Relaxed crystal structures

Lu2Zr2O7 (P-1), no spin, relaxed in r2SCAN:
{"group": "P-1", "cell": {"a": 5.457, "b": 5.477, "c": 5.77, "alpha": 75.68, "beta": 74.89, "gamma": 86.78}, "sites": [["Lu", "2i", 0.3182, 0.5311, 0.2891], ["Zr", "2i", 0.2058, 0.932, 0.6895], ["O", "1a", 0, 0, 0], ["O", "2i", 0.0087, 0.252, 0.4676], ["O", "2i", 0.3369, 0.6361, 0.9049], ["O", "2i", 0.4774, 0.2181, 0.5813]]}

Lu2Ge2O7 (C2/m), no spin, relaxed in r2SCAN:
{"group": "C2/m", "cell": {"a": 6.861, "b": 8.991, "c": 4.953, "beta": 102.37}, "sites": [["Lu", "4g", 0, 0.3071, 0], ["Ge", "4i", 0.2311, 0, 0.4084], ["O", "2c", 0, 0, 0.5], ["O", "4i", 0.4023, 0, 0.7252], ["O", "8j", 0.2398, 0.1605, 0.211]]}

Lu12Zr10O34(BO4)(PO4) (Cm), relaxed in r2SCAN:
{"group": "Im", "cell": {"a": 20.463, "b": 9.228, "c": 10.641, "beta": 100.65}, "sites": [["Lu", "4b", 0, 0.3021, 0], ["Lu", "4b", 0.3353, 0.3083, -0.0159], ["Lu", "4b", 0.6644, 0.3218, -0.03], ["Lu", "4b", 0.0001, 0.3124, 0.5029], ["Lu", "4b", 0.3271, 0.2875, 0.4695], ["Lu", "4b", 0.6758, 0.3226, 0.5197], ["P", "2a", 0.0703, 0, 0.1923], ["Zr", "2a", 0.4114, 0, 0.2081], ["Zr", "2a", 0.7496, 0, 0.1725], ["Zr", "2a", 0.0872, 0, 0.7007], ["Zr", "2a", 0.418, 0, 0.6963], ["Zr", "2a", 0.7524, 0, 0.6883], ["B", "2a", 0.2585, 0, 0.2892], ["Zr", "2a", 0.5856, 0, 0.313], ["Zr", "2a", 0.9123, 0, 0.2794], ["Zr", "2a", 0.2462, 0, 0.7911], ["Zr", "2a", 0.5811, 0, 0.7963], ["Zr", "2a", 0.915, 0, 0.7908], ["O", "2a", -0.0038, 0, 0.2014], ["O", "2a", 0.3286, 0, 0.2704], ["O", "2a", 0.6688, 0, 0.2473], ["O", "2a", 0.0075, 0, 0.7746], ["O", "2a", 0.3367, 0, 0.7629], ["O", "2a", 0.6642, 0, 0.7308], ["O", "2a", 0.1129, 0, 0.328], ["O", "2a", 0.4819, 0, 0.3744], ["O", "2a", 0.8157, 0, 0.3455], ["O", "2a", 0.1514, 0, 0.8749], ["O", "2a", 0.4816, 0, 0.8678], ["O", "2a", 0.8149, 0, 0.8567], ["O", "2a", 0.213, 0, 0.1573], ["O", "2a", 0.521, 0, 0.1407], ["O", "2a", 0.8487, 0, 0.1102], ["O", "2a", 0.1855, 0, 0.6144], ["O", "2a", 0.5169, 0, 0.6277], ["O", "2a", 0.8581, 0, 0.6154], ["O", "4b", 0.0806, 0.1387, 0.1152], ["O", "4b", 0.4088, 0.1732, 0.0963], ["O", "4b", 0.7392, 0.1779, 0.0651], ["O", "4b", 0.0777, 0.1758, 0.5971], ["O", "4b", 0.4077, 0.1801, 0.5939], ["O", "4b", 0.7531, 0.1803, 0.5959], ["O", "4b", 0.249, 0.1344, 0.3682], ["O", "4b", 0.594, 0.1774, 0.4232], ["O", "4b", 0.9262, 0.1756, 0.3866], ["O", "4b", 0.2533, 0.1819, 0.8884], ["O", "4b", 0.5862, 0.1804, 0.8917], ["O", "4b", 0.9198, 0.1893, 0.8823]]}

Lu16Zr15PO55N (Pm), relaxed in r2SCAN:
{"group": "Pm", "cell": {"a": 13.679, "b": 9.255, "c": 10.973, "beta": 100.3}, "sites": [["P", "1a", 0.1185, 0, 0.2064], ["N", "1a", 0.2039, 0, 0.3282], ["O", "1a", 0.0118, 0, 0.2409], ["O", "2c", 0.1184, 0.1372, 0.1187], ["Lu", "2c", 0.0021, 0.3012, 0.0131], ["Lu", "2c", 0.5003, 0.3097, -0.003], ["Lu", "2c", 0.0007, 0.3126, 0.5066], ["Lu", "2c", 0.497, 0.3075, 0.4973], ["Lu", "2c", 0.257, 0.1836, -0.0009], ["Lu", "2c", 0.75, 0.19, 0.0027], ["Lu", "2c", 0.2455, 0.1862, 0.4855], ["Lu", "2c", 0.7512, 0.1903, 0.5003], ["Zr", "1a", 0.6286, 0, 0.2053], ["Zr", "1a", 0.1276, 0, 0.6955], ["Zr", "1a", 0.6297, 0, 0.699], ["Zr", "1a", 0.3673, 0, 0.2909], ["Zr", "1a", 0.8793, 0, 0.2998], ["Zr", "1a", 0.3698, 0, 0.7911], ["Zr", "1a", 0.8726, 0, 0.803], ["Zr", "1b", 0.378, 0.5, 0.1972], ["Zr", "1b", 0.8785, 0.5, 0.2047], ["Zr", "1b", 0.3729, 0.5, 0.6968], ["Zr", "1b", 0.88, 0.5, 0.7074], ["Zr", "1b", 0.62, 0.5, 0.2998], ["Zr", "1b", 0.1219, 0.5, 0.3031], ["Zr", "1b", 0.619, 0.5, 0.7977], ["Zr", "1b", 0.1221, 0.5, 0.8179], ["O", "1a", 0.5108, 0, 0.2777], ["O", "1a", -0.0005, 0, 0.7487], ["O", "1a", 0.4994, 0, 0.7445], ["O", "1a", 0.7305, 0, 0.3686], ["O", "1a", 0.2219, 0, 0.861], ["O", "1a", 0.7222, 0, 0.8698], ["O", "1a", 0.3083, 0, 0.1108], ["O", "1a", 0.7829, 0, 0.1344], ["O", "1a", 0.2775, 0, 0.6202], ["O", "1a", 0.7796, 0, 0.6334], ["O", "1b", 0.2482, 0.5, 0.2459], ["O", "1b", 0.7473, 0.5, 0.2455], ["O", "1b", 0.2522, 0.5, 0.7706], ["O", "1b", 0.7485, 0.5, 0.7487], ["O", "1b", 0.4704, 0.5, 0.3663], ["O", "1b", 0.9685, 0.5, 0.3739], ["O", "1b", 0.4711, 0.5, 0.8645], ["O", "1b", 0.9705, 0.5, 0.8801], ["O", "1b", 0.5288, 0.5, 0.1297], ["O", "1b", 0.0283, 0.5, 0.1364], ["O", "1b", 0.5247, 0.5, 0.6292], ["O", "1b", 0.0319, 0.5, 0.6455], ["O", "2c", 0.6155, 0.1754, 0.1004], ["O", "2c", 0.1174, 0.1798, 0.6], ["O", "2c", 0.6169, 0.1786, 0.5993], ["O", "2c", 0.3793, 0.1785, 0.3941], ["O", "2c", 0.8897, 0.1757, 0.4013], ["O", "2c", 0.3833, 0.1791, 0.8923], ["O", "2c", 0.8859, 0.1781, 0.9042], ["O", "2c", 0.3688, 0.3216, 0.0981], ["O", "2c", 0.8685, 0.3174, 0.1083], ["O", "2c", 0.3592, 0.3244, 0.5936], ["O", "2c", 0.8669, 0.3231, 0.6034], ["O", "2c", 0.6337, 0.3212, 0.3993], ["O", "2c", 0.1291, 0.3243, 0.4014], ["O", "2c", 0.6343, 0.3222, 0.8995], ["O", "2c", 0.1328, 0.3207, 0.9206]]}

Lu16Zr15HO52(BO3) (Pm), relaxed in r2SCAN:
{"group": "Pm", "cell": {"a": 13.692, "b": 9.239, "c": 10.944, "beta": 100.45}, "sites": [["B", "1a", 0.1457, 0, 0.1841], ["O", "1a", 0.2044, 0, 0.309], ["H", "1a", 0.001, 0, 0.241], ["O", "2c", 0.1266, 0.1315, 0.1179], ["Lu", "2c", 0.0081, 0.2919, 0.021], ["Lu", "2c", 0.5002, 0.3091, -0.0035], ["Lu", "2c", 0.0002, 0.3127, 0.5077], ["Lu", "2c", 0.4968, 0.3077, 0.497], ["Lu", "2c", 0.2559, 0.1831, -0.0003], ["Lu", "2c", 0.7515, 0.1909, 0.004], ["Lu", "2c", 0.2458, 0.1892, 0.4848], ["Lu", "2c", 0.7507, 0.1908, 0.5029], ["Zr", "1a", 0.6294, 0, 0.2058], ["Zr", "1a", 0.1267, 0, 0.6945], ["Zr", "1a", 0.6297, 0, 0.7005], ["Zr", "1a", 0.371, 0, 0.2893], ["Zr", "1a", 0.8771, 0, 0.3018], ["Zr", "1a", 0.3688, 0, 0.789], ["Zr", "1a", 0.8735, 0, 0.8044], ["Zr", "1b", 0.3785, 0.5, 0.1968], ["Zr", "1b", 0.8798, 0.5, 0.2048], ["Zr", "1b", 0.371, 0.5, 0.6976], ["Zr", "1b", 0.8805, 0.5, 0.7104], ["Zr", "1b", 0.621, 0.5, 0.2994], ["Zr", "1b", 0.123, 0.5, 0.3037], ["Zr", "1b", 0.6188, 0.5, 0.7971], ["Zr", "1b", 0.1202, 0.5, 0.8192], ["O", "1a", 0.5132, 0, 0.2828], ["O", "1a", -0.003, 0, 0.7416], ["O", "1a", 0.4977, 0, 0.7407], ["O", "1a", 0.7275, 0, 0.3718], ["O", "1a", 0.2217, 0, 0.8594], ["O", "1a", 0.7228, 0, 0.8715], ["O", "1a", 0.315, 0, 0.1092], ["O", "1a", 0.782, 0, 0.1361], ["O", "1a", 0.2767, 0, 0.6145], ["O", "1a", 0.7783, 0, 0.6352], ["O", "1b", 0.2513, 0.5, 0.2524], ["O", "1b", 0.7476, 0.5, 0.2435], ["O", "1b", 0.2508, 0.5, 0.7703], ["O", "1b", 0.7466, 0.5, 0.7451], ["O", "1b", 0.4711, 0.5, 0.3662], ["O", "1b", 0.9685, 0.5, 0.375], ["O", "1b", 0.4708, 0.5, 0.8642], ["O", "1b", 0.9715, 0.5, 0.881], ["O", "1b", 0.5288, 0.5, 0.1294], ["O", "1b", 0.0303, 0.5, 0.1371], ["O", "1b", 0.5229, 0.5, 0.6285], ["O", "1b", 0.0315, 0.5, 0.6454], ["O", "2c", 0.6157, 0.1758, 0.1012], ["O", "2c", 0.1187, 0.1805, 0.5994], ["O", "2c", 0.6165, 0.1798, 0.6009], ["O", "2c", 0.3773, 0.1781, 0.3929], ["O", "2c", 0.8892, 0.1751, 0.4025], ["O", "2c", 0.3837, 0.179, 0.8902], ["O", "2c", 0.8886, 0.1764, 0.9076], ["O", "2c", 0.3689, 0.3215, 0.0975], ["O", "2c", 0.871, 0.3151, 0.1113], ["O", "2c", 0.3568, 0.3248, 0.5923], ["O", "2c", 0.8676, 0.322, 0.606], ["O", "2c", 0.6334, 0.3213, 0.3997], ["O", "2c", 0.1279, 0.3229, 0.4004], ["O", "2c", 0.6352, 0.3225, 0.9001], ["O", "2c", 0.1328, 0.3199, 0.9205]]}

Lu16Zr15O52(BO3)F (Pm), relaxed in r2SCAN:
{"group": "Pm", "cell": {"a": 13.661, "b": 9.226, "c": 11.052, "beta": 99}, "sites": [["B", "1a", 0.0692, 0, 0.1236], ["O", "1a", 0.235, 0, 0.3845], ["O", "1a", -0.0015, 0, 0.2003], ["O", "2c", 0.1002, 0.1311, 0.0809], ["Lu", "2c", -0.0022, 0.303, -0.0006], ["Lu", "2c", 0.4982, 0.3076, -0.0023], ["Lu", "2c", 0.0029, 0.3076, 0.504], ["Lu", "2c", 0.5005, 0.3064, 0.4978], ["Lu", "2c", 0.2493, 0.181, 0.0041], ["Lu", "2c", 0.7471, 0.1893, -0.0003], ["Lu", "2c", 0.253, 0.1869, 0.498], ["Lu", "2c", 0.7538, 0.1877, 0.4958], ["Zr", "1a", 0.6255, 0, 0.2076], ["Zr", "1a", 0.1308, 0, 0.7007], ["Zr", "1a", 0.63, 0, 0.6978], ["Zr", "1a", 0.3619, 0, 0.2993], ["Zr", "1a", 0.8814, 0, 0.2872], ["Zr", "1a", 0.3717, 0, 0.8008], ["Zr", "1a", 0.8705, 0, 0.7984], ["Zr", "1b", 0.3865, 0.5, 0.198], ["Zr", "1b", 0.878, 0.5, 0.197], ["Zr", "1b", 0.3794, 0.5, 0.6996], ["Zr", "1b", 0.8803, 0.5, 0.6998], ["Zr", "1b", 0.6222, 0.5, 0.3001], ["Zr", "1b", 0.1117, 0.5, 0.3052], ["Zr", "1b", 0.6204, 0.5, 0.798], ["Zr", "1b", 0.1222, 0.5, 0.8069], ["O", "1a", 0.5088, 0, 0.284], ["O", "1a", 0.0015, 0, 0.7535], ["O", "1a", 0.5011, 0, 0.7491], ["O", "1a", 0.7308, 0, 0.3649], ["O", "1a", 0.2208, 0, 0.8674], ["O", "1a", 0.7198, 0, 0.8671], ["O", "1a", 0.2996, 0, 0.1228], ["O", "1a", 0.7784, 0, 0.1297], ["O", "1a", 0.2805, 0, 0.637], ["O", "1a", 0.7822, 0, 0.6298], ["F", "1b", 0.2441, 0.5, 0.2388], ["O", "1b", 0.7459, 0.5, 0.2363], ["O", "1b", 0.2486, 0.5, 0.7481], ["O", "1b", 0.7514, 0.5, 0.7516], ["O", "1b", 0.4722, 0.5, 0.3672], ["O", "1b", 0.9713, 0.5, 0.3668], ["O", "1b", 0.47, 0.5, 0.8678], ["O", "1b", 0.9697, 0.5, 0.8685], ["O", "1b", 0.5256, 0.5, 0.1327], ["O", "1b", 0.0304, 0.5, 0.1326], ["O", "1b", 0.5312, 0.5, 0.6304], ["O", "1b", 0.0309, 0.5, 0.6357], ["O", "2c", 0.6117, 0.1758, 0.1017], ["O", "2c", 0.1172, 0.1786, 0.6017], ["O", "2c", 0.6192, 0.1764, 0.5961], ["O", "2c", 0.3814, 0.193, 0.389], ["O", "2c", 0.8944, 0.174, 0.3936], ["O", "2c", 0.3821, 0.1787, 0.9008], ["O", "2c", 0.8801, 0.1809, 0.896], ["O", "2c", 0.3622, 0.3257, 0.1], ["O", "2c", 0.8657, 0.3207, 0.0994], ["O", "2c", 0.3709, 0.3191, 0.6028], ["O", "2c", 0.8677, 0.322, 0.5969], ["O", "2c", 0.6387, 0.3231, 0.3991], ["O", "2c", 0.1377, 0.3272, 0.4028], ["O", "2c", 0.6316, 0.3212, 0.899], ["O", "2c", 0.1351, 0.3264, 0.913]]}

Lu12Zr10GeSiO42 (Cm), relaxed in r2SCAN:
{"group": "Cm", "cell": {"a": 20.454, "b": 9.225, "c": 10.866, "beta": 100.73}, "sites": [["Lu", "4b", 0, 0.1862, 0], ["Lu", "4b", 0.0009, 0.1855, 0.5034], ["Lu", "4b", 0.1653, 0.3082, 0.0047], ["Lu", "4b", 0.1655, 0.3078, 0.5052], ["Lu", "4b", 0.3338, 0.1944, 0.022], ["Lu", "4b", 0.3347, 0.1979, 0.5245], ["Zr", "2a", 0.0778, 0, 0.2967], ["Zr", "2a", 0.078, 0, 0.7963], ["Zr", "2a", 0.2524, 0, 0.2197], ["Zr", "2a", 0.2521, 0, 0.7195], ["Zr", "2a", 0.4144, 0, 0.325], ["Zr", "2a", 0.4149, 0, 0.8223], ["Zr", "2a", 0.5833, 0, 0.2074], ["Zr", "2a", 0.5848, 0, 0.7082], ["Zr", "2a", 0.7493, 0, 0.3079], ["Zr", "2a", 0.752, 0, 0.8066], ["Ge", "2a", 0.9118, 0, 0.2074], ["Si", "2a", 0.9104, 0, 0.7078], ["O", "2a", 0.031, 0, 0.1166], ["O", "2a", 0.0356, 0, 0.6155], ["O", "2a", 0.1713, 0, 0.2856], ["O", "2a", 0.1723, 0, 0.7895], ["O", "2a", 0.3146, 0, 0.3911], ["O", "2a", 0.3147, 0, 0.8902], ["O", "2a", 0.3532, 0, 0.1539], ["O", "2a", 0.3532, 0, 0.6526], ["O", "2a", 0.5013, 0, 0.2754], ["O", "2a", 0.502, 0, 0.7733], ["O", "2a", 0.6493, 0, 0.3742], ["O", "2a", 0.6504, 0, 0.8744], ["O", "2a", 0.685, 0, 0.1386], ["O", "2a", 0.6866, 0, 0.6388], ["O", "2a", 0.8353, 0, 0.2547], ["O", "2a", 0.8393, 0, 0.7546], ["O", "2a", 0.9704, 0, 0.8375], ["O", "2a", 0.9734, 0, 0.3493], ["O", "4b", 0.0752, 0.3234, 0.1037], ["O", "4b", 0.0767, 0.3229, 0.6054], ["O", "4b", 0.0845, 0.1815, 0.3977], ["O", "4b", 0.0841, 0.1812, 0.8974], ["O", "4b", 0.2425, 0.1785, 0.1156], ["O", "4b", 0.2428, 0.1794, 0.617], ["O", "4b", 0.2576, 0.3227, 0.4118], ["O", "4b", 0.2581, 0.3234, 0.9107], ["O", "4b", 0.413, 0.3529, 0.6227], ["O", "4b", 0.4135, 0.3416, 0.118], ["O", "4b", 0.4193, 0.1784, 0.9216], ["O", "4b", 0.4198, 0.1788, 0.4254]]}

Lu12Zr11PO41N (Cm), relaxed in r2SCAN:
{"group": "Im", "cell": {"a": 20.496, "b": 9.241, "c": 10.93, "beta": 100.28}, "sites": [["P", "2a", 0.0788, 0, 0.2055], ["N", "2a", 0.1351, 0, 0.3289], ["Lu", "4b", 0.0013, 0.3, 0.0111], ["Lu", "4b", 0.3351, 0.3109, -0.0027], ["Lu", "4b", 0.6631, 0.3128, 0.9862], ["Lu", "4b", -0.0005, 0.3134, 0.5067], ["Lu", "4b", 0.3313, 0.3064, 0.4992], ["Lu", "4b", 0.6724, 0.3157, 0.4987], ["Zr", "2a", 0.4187, 0, 0.2115], ["Zr", "2a", 0.7506, 0, 0.1996], ["Zr", "2a", 0.085, 0, 0.6961], ["Zr", "2a", 0.419, 0, 0.7012], ["Zr", "2a", 0.7527, 0, 0.6985], ["Zr", "2a", 0.2439, 0, 0.2919], ["Zr", "2a", 0.5822, 0, 0.3172], ["Zr", "2a", 0.9183, 0, 0.2954], ["Zr", "2a", 0.2464, 0, 0.7897], ["Zr", "2a", 0.581, 0, 0.8019], ["Zr", "2a", 0.9146, 0, 0.8021], ["O", "2a", 0.007, 0, 0.2374], ["O", "2a", 0.3399, 0, 0.2832], ["O", "2a", 0.6712, 0, 0.2768], ["O", "2a", 0.0013, 0, 0.7557], ["O", "2a", 0.3275, 0, 0.7231], ["O", "2a", 0.6654, 0, 0.7447], ["O", "2a", 0.4831, 0, 0.3808], ["O", "2a", 0.8191, 0, 0.3637], ["O", "2a", 0.1492, 0, 0.8609], ["O", "2a", 0.4771, 0, 0.8728], ["O", "2a", 0.8141, 0, 0.8684], ["O", "2a", 0.2062, 0, 0.1107], ["O", "2a", 0.5217, 0, 0.1453], ["O", "2a", 0.8525, 0, 0.1306], ["O", "2a", 0.1833, 0, 0.6196], ["O", "2a", 0.5184, 0, 0.6351], ["O", "2a", 0.8543, 0, 0.6312], ["O", "4b", 0.0796, 0.1375, 0.118], ["O", "4b", 0.4096, 0.1746, 0.1031], ["O", "4b", 0.7399, 0.175, 0.0951], ["O", "4b", 0.0774, 0.1807, 0.6009], ["O", "4b", 0.4129, 0.1856, 0.6082], ["O", "4b", 0.7473, 0.1775, 0.5976], ["O", "4b", 0.2519, 0.1801, 0.3941], ["O", "4b", 0.5894, 0.1807, 0.4193], ["O", "4b", 0.9264, 0.1745, 0.3998], ["O", "4b", 0.2578, 0.1788, 0.8918], ["O", "4b", 0.5853, 0.175, 0.9013], ["O", "4b", 0.9227, 0.1798, 0.9018]]}

Lu12BeZr10O38(SO4) (Cm), relaxed in r2SCAN:
{"group": "Cm", "cell": {"a": 20.485, "b": 9.152, "c": 10.929, "beta": 100.06}, "sites": [["Lu", "4b", 0, 0.1928, 0], ["Lu", "4b", 0.0111, 0.1827, 0.4754], ["Lu", "4b", 0.1647, 0.3047, -0.0099], ["Lu", "4b", 0.172, 0.3083, 0.4856], ["Lu", "4b", 0.3376, 0.1978, 0.0096], ["Lu", "4b", 0.3348, 0.1916, 0.5039], ["Zr", "2a", 0.0789, 0, 0.2768], ["Zr", "2a", 0.0804, 0, 0.7806], ["Zr", "2a", 0.2535, 0, 0.2052], ["Zr", "2a", 0.2557, 0, 0.7073], ["Zr", "2a", 0.4181, 0, 0.3161], ["Zr", "2a", 0.4174, 0, 0.8027], ["Zr", "2a", 0.5884, 0, 0.2005], ["Zr", "2a", 0.5871, 0, 0.6865], ["Zr", "2a", 0.7575, 0, 0.2808], ["Zr", "2a", 0.7475, 0, 0.7969], ["Be", "2a", 0.8955, 0, 0.1437], ["S", "2a", 0.9059, 0, 0.6989], ["O", "2a", 0.0413, 0, 0.095], ["O", "2a", 0.035, 0, 0.6034], ["O", "2a", 0.1774, 0, 0.2844], ["O", "2a", 0.1736, 0, 0.7728], ["O", "2a", 0.3183, 0, 0.3772], ["O", "2a", 0.3174, 0, 0.874], ["O", "2a", 0.3571, 0, 0.1443], ["O", "2a", 0.355, 0, 0.6361], ["O", "2a", 0.5047, 0, 0.266], ["O", "2a", 0.5019, 0, 0.7413], ["O", "2a", 0.6553, 0, 0.3602], ["O", "2a", 0.6512, 0, 0.8554], ["O", "2a", 0.6863, 0, 0.1193], ["O", "2a", 0.6935, 0, 0.6237], ["O", "2a", 0.8365, 0, 0.2149], ["O", "2a", 0.844, 0, 0.7505], ["O", "2a", 0.9623, 0, 0.806], ["O", "2a", 0.992, 0, 0.3517], ["O", "4b", 0.0774, 0.3258, 0.0926], ["O", "4b", 0.0852, 0.3197, 0.5887], ["O", "4b", 0.0917, 0.1937, 0.371], ["O", "4b", 0.081, 0.1798, 0.8825], ["O", "4b", 0.2421, 0.1767, 0.0987], ["O", "4b", 0.2473, 0.1794, 0.6022], ["O", "4b", 0.2641, 0.3228, 0.3914], ["O", "4b", 0.2588, 0.3212, 0.8952], ["O", "4b", 0.4072, 0.3671, 0.6221], ["O", "4b", 0.4129, 0.3491, 0.0894], ["O", "4b", 0.4218, 0.1789, 0.8999], ["O", "4b", 0.4262, 0.1773, 0.4242]]}

Lu12AlZr10O38(PO4) (Cm), relaxed in r2SCAN:
{"group": "Cm", "cell": {"a": 20.448, "b": 9.209, "c": 10.869, "beta": 100.79}, "sites": [["Lu", "4b", 0, 0.1905, 0], ["Lu", "4b", 0.0056, 0.1828, 0.4879], ["Lu", "4b", 0.1659, 0.3071, -0.0021], ["Lu", "4b", 0.1686, 0.3083, 0.4973], ["Lu", "4b", 0.3378, 0.1973, 0.0187], ["Lu", "4b", 0.3347, 0.1953, 0.5158], ["Zr", "2a", 0.0798, 0, 0.2864], ["Zr", "2a", 0.0788, 0, 0.7888], ["Zr", "2a", 0.254, 0, 0.2118], ["Zr", "2a", 0.2541, 0, 0.7155], ["Zr", "2a", 0.4169, 0, 0.3225], ["Zr", "2a", 0.4163, 0, 0.8132], ["Zr", "2a", 0.5859, 0, 0.2042], ["Zr", "2a", 0.5859, 0, 0.6978], ["Zr", "2a", 0.754, 0, 0.2976], ["Zr", "2a", 0.7514, 0, 0.8029], ["Al", "2a", 0.915, 0, 0.2002], ["P", "2a", 0.9082, 0, 0.7013], ["O", "2a", 0.036, 0, 0.1057], ["O", "2a", 0.0357, 0, 0.6072], ["O", "2a", 0.1749, 0, 0.2837], ["O", "2a", 0.1724, 0, 0.7801], ["O", "2a", 0.3167, 0, 0.385], ["O", "2a", 0.3166, 0, 0.8843], ["O", "2a", 0.3559, 0, 0.1504], ["O", "2a", 0.3542, 0, 0.6448], ["O", "2a", 0.5038, 0, 0.2729], ["O", "2a", 0.5033, 0, 0.7628], ["O", "2a", 0.6517, 0, 0.369], ["O", "2a", 0.652, 0, 0.8653], ["O", "2a", 0.6864, 0, 0.1302], ["O", "2a", 0.6895, 0, 0.6325], ["O", "2a", 0.8387, 0, 0.2488], ["O", "2a", 0.8421, 0, 0.7494], ["O", "2a", 0.9661, 0, 0.8194], ["O", "2a", 0.9793, 0, 0.3425], ["O", "4b", 0.0768, 0.3246, 0.0985], ["O", "4b", 0.0796, 0.3217, 0.5965], ["O", "4b", 0.088, 0.1847, 0.3861], ["O", "4b", 0.0833, 0.1797, 0.891], ["O", "4b", 0.2434, 0.1782, 0.1079], ["O", "4b", 0.2454, 0.1799, 0.6121], ["O", "4b", 0.2597, 0.3216, 0.4034], ["O", "4b", 0.26, 0.3238, 0.9051], ["O", "4b", 0.4104, 0.3618, 0.621], ["O", "4b", 0.4169, 0.3391, 0.111], ["O", "4b", 0.4198, 0.1805, 0.9087], ["O", "4b", 0.4231, 0.1776, 0.4267]]}

Lu12Zr11PO41N (Cm), relaxed in HSEsol:
{"group": "Im", "cell": {"a": 20.338, "b": 9.204, "c": 10.854, "beta": 100.18}, "sites": [["P", "2a", 0.0788, 0, 0.2054], ["N", "2a", 0.1354, 0, 0.3289], ["Lu", "4b", 0.0012, 0.3004, 0.011], ["Lu", "4b", 0.3349, 0.3107, -0.0027], ["Lu", "4b", 0.6632, 0.3129, 0.9867], ["Lu", "4b", -0.0004, 0.3132, 0.5065], ["Lu", "4b", 0.3313, 0.3065, 0.499], ["Lu", "4b", 0.6721, 0.3157, 0.4993], ["Zr", "2a", 0.419, 0, 0.2107], ["Zr", "2a", 0.7508, 0, 0.199], ["Zr", "2a", 0.0851, 0, 0.6959], ["Zr", "2a", 0.4191, 0, 0.7011], ["Zr", "2a", 0.7528, 0, 0.6981], ["Zr", "2a", 0.244, 0, 0.2921], ["Zr", "2a", 0.5822, 0, 0.3172], ["Zr", "2a", 0.918, 0, 0.2959], ["Zr", "2a", 0.2462, 0, 0.791], ["Zr", "2a", 0.5809, 0, 0.8023], ["Zr", "2a", 0.9145, 0, 0.8022], ["O", "2a", 0.007, 0, 0.238], ["O", "2a", 0.3398, 0, 0.2818], ["O", "2a", 0.6709, 0, 0.2752], ["O", "2a", 0.0008, 0, 0.7539], ["O", "2a", 0.3285, 0, 0.7279], ["O", "2a", 0.6654, 0, 0.7447], ["O", "2a", 0.4832, 0, 0.3801], ["O", "2a", 0.8192, 0, 0.3632], ["O", "2a", 0.1491, 0, 0.8609], ["O", "2a", 0.4779, 0, 0.872], ["O", "2a", 0.8143, 0, 0.8676], ["O", "2a", 0.2058, 0, 0.1115], ["O", "2a", 0.5214, 0, 0.1457], ["O", "2a", 0.8524, 0, 0.1312], ["O", "2a", 0.1834, 0, 0.621], ["O", "2a", 0.5183, 0, 0.6356], ["O", "2a", 0.8538, 0, 0.6317], ["O", "4b", 0.0795, 0.1373, 0.1179], ["O", "4b", 0.4096, 0.1738, 0.1026], ["O", "4b", 0.7401, 0.1742, 0.0948], ["O", "4b", 0.0774, 0.1796, 0.6004], ["O", "4b", 0.4126, 0.1842, 0.6075], ["O", "4b", 0.7471, 0.1768, 0.5976], ["O", "4b", 0.2522, 0.1789, 0.3945], ["O", "4b", 0.5894, 0.1797, 0.4192], ["O", "4b", 0.9263, 0.1738, 0.3999], ["O", "4b", 0.2574, 0.1783, 0.8925], ["O", "4b", 0.5856, 0.1742, 0.9017], ["O", "4b", 0.9228, 0.1786, 0.9022]]}
